Relaxed point defects in GeAs4Te7 (P-3m1)

Each is one defect in a periodic cell, named by the atoms that it adds and removes. Nearby atoms may have rearranged, and its site needn't be the most stable one. Unless it was free, the lattice is the bulk crystal's, which may come from another functional.

Ge in place of one Te atom (As28Ge8Te48), loosely relaxed in r2SCAN+rVV10:
84
Lattice="8.1527 7.0605 0 10.1909 -3.5302 0 -4.0764 0 -23.1764" pbc="T T T"
Ge 6.104 3.495 -23.168
Ge -0.008 -0.109 -23.145
Te 4.077 -2.351 -21.481
Te -2.028 1.204 -21.47
Te 2.042 1.206 -21.472
Te 6.119 1.175 -21.471
Te 4.098 4.725 -21.503
Te 8.156 4.693 -21.494
Te 10.202 1.175 -21.449
As -0.036 2.327 -19.702
As 2.061 -1.2 -19.619
As 6.124 -1.235 -19.634
As 4.005 2.318 -19.562
As 8.115 2.286 -19.558
As 12.202 2.312 -19.608
As 6.115 5.869 -19.527
Te 8.131 -0.033 -18.061
Te 10.218 3.51 -18.058
Te 0.009 -0.041 -18.044
Te 4.061 -0.036 -18.049
Te 2.022 3.493 -18.044
Te 6.115 3.499 -18.006
Te 14.297 3.508 -18.032
Te 8.207 -2.32 -15.009
Te 10.183 1.203 -14.951
Te 4.124 4.73 -15.003
Te 8.172 4.684 -14.963
Te 12.295 4.672 -14.995
Te 2.017 1.189 -14.934
Te 6.051 1.172 -14.949
As 6.078 -1.175 -13.574
As 10.147 -1.089 -13.46
As 6.048 5.875 -13.471
As 12.429 2.436 -13.409
As 1.822 -1.111 -13.288
As 4.079 2.117 -13.275
As 8.298 2.327 -13.208
Te 0.002 -0.033 -11.552
Te 4.066 -0.047 -11.593
Te 10.22 3.495 -11.581
Te 14.299 3.481 -11.611
Te 8.179 -0.011 -11.538
Te 6.114 3.449 -11.481
Te 2.039 3.51 -11.494
As 2.089 1.207 -9.861
As 10.134 1.115 -9.845
As 4.089 4.749 -9.833
As 8.264 4.717 -9.809
As 6.14 1.27 -9.53
As 8.006 -2.327 -9.22
As 12.416 4.714 -9.207
Te 2.086 -1.216 -8.108
Te 10.175 -1.204 -8.113
Te 8.167 2.35 -8.142
Te 12.247 2.296 -8.097
Te 4.067 2.358 -8.145
Te 6.167 5.827 -8.12
Ge 6.124 -1.233 -7.82
Te 14.271 3.834 -5.515
Te 8.192 0.121 -5.255
Te -0.001 0.046 -5.215
Te 12.245 0.046 -5.163
Te 4.044 0.099 -5.236
Te 6.091 3.573 -5.166
Te 10.188 3.572 -5.218
As 8.085 -2.233 -3.869
As 12.226 4.78 -3.848
As 1.965 1.117 -3.586
As 6.113 1.204 -3.627
As 10.224 1.231 -3.622
As 8.071 4.713 -3.603
As 14.187 0.978 -3.506
Te 6.109 -1.148 -1.787
Te 10.182 -1.141 -1.781
Te 4.082 2.361 -1.82
Te 8.147 2.371 -1.792
Te 12.237 2.385 -1.781
Te 16.327 2.398 -1.78
Te 10.213 5.896 -1.798
Ge 8.105 -0.031 -0.082
Ge 14.25 3.545 -0.052
Ge 8.122 7.016 -0.115
Ge 12.149 0.021 -0.042
Ge 6.142 3.603 -0.041
